Relaxed crystal structures

Cu3MgO4 (Pmm2), relaxed in r2SCAN+U:
{"group": "Pmm2", "cell": {"a": 3.974, "b": 18.773, "c": 3.195}, "sites": [["Cu", "1a", 0, 0, 0], ["Cu", "2g", 0, 0.1686, 0.1819], ["Cu", "2g", 0, 0.332, 0.1832], ["Cu", "2h", 0.5, 0.083, 0.5468], ["Cu", "2h", 0.5, 0.4183, 0.5289], ["Mg", "1b", 0, 0.5, 0.9847], ["Mg", "2h", 0.5, 0.2504, 0.7274], ["O", "1c", 0.5, 0, 0.9134], ["O", "1d", 0.5, 0.5, 0.8948], ["O", "2g", 0, 0.0797, 0.4929], ["O", "2g", 0, 0.2504, 0.8167], ["O", "2g", 0, 0.4232, 0.4732], ["O", "2h", 0.5, 0.173, 0.2422], ["O", "2h", 0.5, 0.327, 0.2389]]}

Cu2BeO3 (I-4m2), relaxed in r2SCAN+U:
{"group": "I-4m2", "cell": {"a": 2.824, "c": 14.108}, "sites": [["Be", "2d", 0, 0.5, 0.75], ["Cu", "4f", 0, 0.5, 0.0933], ["O", "2a", 0, 0, 0], ["O", "4e", 0, 0, 0.1874]]}

Cu2BeO3 (I-4m2), relaxed in HSE06:
{"group": "I-4m2", "cell": {"a": 2.832, "c": 14.053}, "sites": [["Be", "2d", 0, 0.5, 0.75], ["Cu", "4f", 0, 0.5, 0.0933], ["O", "2a", 0, 0, 0], ["O", "4e", 0, 0, 0.187]]}

Cu3BeO4 (P42/mmc), relaxed in r2SCAN+U:
{"group": "P4_2/mmc", "cell": {"a": 2.84, "c": 19.288}, "sites": [["Cu", "2a", 0, 0, 0], ["Cu", "4h", 0.5, 0.5, 0.1359], ["Be", "2e", 0, 0, 0.25], ["O", "4i", 0, 0.5, 0.0679], ["O", "4i", 0, 0.5, 0.2045]]}

CuBeO2 (P-4m2), relaxed in r2SCAN+U:
{"group": "P-4m2", "cell": {"a": 2.792, "c": 8.938}, "sites": [["Cu", "2g", 0, 0.5, 0.1483], ["Be", "2g", 0, 0.5, 0.6023], ["O", "1a", 0, 0, 0], ["O", "2e", 0, 0, 0.2976], ["O", "1c", 0.5, 0.5, 0.5]]}

Cu4SiO6 (I-42d), relaxed in r2SCAN+U:
{"group": "I-42d", "cell": {"a": 4.118, "c": 28.388}, "sites": [["Si", "4a", 0, 0, 0], ["Cu", "8c", 0, 0, 0.1705], ["Cu", "8c", 0, 0, 0.3294], ["O", "8d", 0.2504, 0.25, 0.125], ["O", "16e", 0.2247, 0.225, 0.0346]]}

Cu2BeO3 (Cmc21), relaxed in r2SCAN+U:
{"group": "Cmc2_1", "cell": {"a": 10.162, "b": 5.439, "c": 4.095}, "sites": [["Cu", "8b", 0.1633, 0.2996, 0], ["Be", "4a", 0, 0.1476, 0.557], ["O", "8b", 0.1454, 0.2839, 0.4878], ["O", "4a", 0, 0.1398, 0.9507]]}

Cu2BeO3 (P-4m2), relaxed in r2SCAN+U:
{"group": "P-4m2", "cell": {"a": 2.826, "c": 14.099}, "sites": [["Cu", "2g", 0, 0.5, 0.0927], ["Cu", "2g", 0, 0.5, 0.7206], ["Be", "2g", 0, 0.5, 0.436], ["O", "1a", 0, 0, 0], ["O", "2e", 0, 0, 0.186], ["O", "2e", 0, 0, 0.3734], ["O", "1c", 0.5, 0.5, 0.5]]}
